Relaxed surfaces of CdZn3Se4 (I-42m)

Miller indices refer to the conventional cell with roughly a = 5.8 Å, c = 11.6 Å. A slab's termination, or an adsorbate's site, needn't be the most stable one. Unless it was free, the lattice is the bulk crystal's, which may come from another functional.

A (110) slab (3 Cd, 12 Se and 9 Zn atoms), relaxed in r2SCAN with the first 8 atoms held:
24
Lattice="7.0697 0 0 -2.3334 6.6735 0 0 0 24.7223" pbc="T T F"
Zn 0 0 11.282
Se -0.112 2.45 11.282
Cd 2.368 3.337 11.282
Se 2.387 5.971 11.282
Se -1.102 5.8 13.214
Zn 3.535 0 13.328
Zn -1.167 3.337 13.328
Se 3.599 2.463 13.441
Se -0.071 2.708 7.064
Se 2.156 5.846 7.064
Cd 6.76 0.22 7.638
Zn 2.043 3.567 7.701
Se 3.614 2.453 9.115
Zn -1.127 3.318 9.17
Zn 1.233 6.642 9.17
Se -1.077 5.782 9.373
Se 0.052 2.597 15.334
Se 2.302 5.768 15.334
Zn 2.415 3.303 15.465
Cd -2.271 6.63 15.476
Zn 3.215 0.202 16.928
Zn 5.607 3.572 16.928
Se 3.518 2.521 17.495
Se -1.12 5.813 17.701

A (102) slab (5 Cd, 20 Se and 15 Zn atoms), relaxed in r2SCAN:
40
Lattice="5.7865 0 0 0 16.3367 0 0 0 22.758" pbc="T T F"
Se 1.627 8.178 7.031
Se 1.308 4.22 7.139
Se 1.384 16.154 7.144
Se 1.422 12.189 7.253
Cd 2.566 2.04 7.699
Zn 2.582 6.128 7.788
Zn 2.599 10.202 7.814
Zn 2.576 14.202 7.819
Cd 0.152 8.151 9.214
Se 4.513 14.26 9.237
Zn 0.128 16.297 9.223
Zn 0.127 4.058 9.266
Zn 0.111 12.213 9.305
Se 4.536 2.004 9.388
Se 4.386 6.01 9.365
Se 4.373 10.275 9.409
Se 1.437 0.072 11.338
Zn 2.992 2.011 11.317
Se 1.596 4.058 11.28
Zn 2.992 6.089 11.379
Zn 2.992 10.166 11.441
Se 1.437 12.106 11.42
Cd 2.982 14.257 11.379
Se 1.596 8.12 11.478
Se 4.373 1.903 13.349
Se 4.386 6.167 13.393
Se 4.536 10.174 13.37
Cd 0.152 4.026 13.544
Zn 0.127 8.119 13.492
Zn 0.128 12.217 13.535
Se 4.513 14.254 13.521
Zn 0.111 16.301 13.453
Zn 2.599 1.976 14.944
Zn 2.576 14.312 14.939
Zn 2.582 6.049 14.97
Cd 2.566 10.137 15.059
Se 1.422 16.325 15.505
Se 1.308 7.958 15.619
Se 1.384 12.36 15.614
Se 1.627 3.999 15.727

A (001) slab (3 Cd, 12 Se and 9 Zn atoms), relaxed in r2SCAN:
24
Lattice="5.7865 0 0 0 5.7865 0 0 0 31.6758" pbc="T T F"
Zn 0 2.893 8.396
Se 4.286 1.221 8.502
Se 1.501 4.566 8.502
Zn 0 0 10.058
Cd 2.893 2.893 10.061
Se 1.359 1.374 11.584
Se 4.427 4.412 11.584
Zn 2.893 0 12.947
Zn 0 2.893 12.966
Se 4.257 1.524 14.329
Se 1.529 4.263 14.329
Cd 0 0 15.838
Zn 2.893 2.893 15.838
Se 1.529 1.524 17.347
Se 4.257 4.263 17.347
Zn 2.893 0 18.729
Zn 0 2.893 18.71
Se 4.427 1.374 20.092
Se 1.359 4.412 20.092
Zn 0 0 21.617
Cd 2.893 2.893 21.615
Se 1.501 1.221 23.174
Se 4.286 4.566 23.174
Zn 0 2.893 23.28
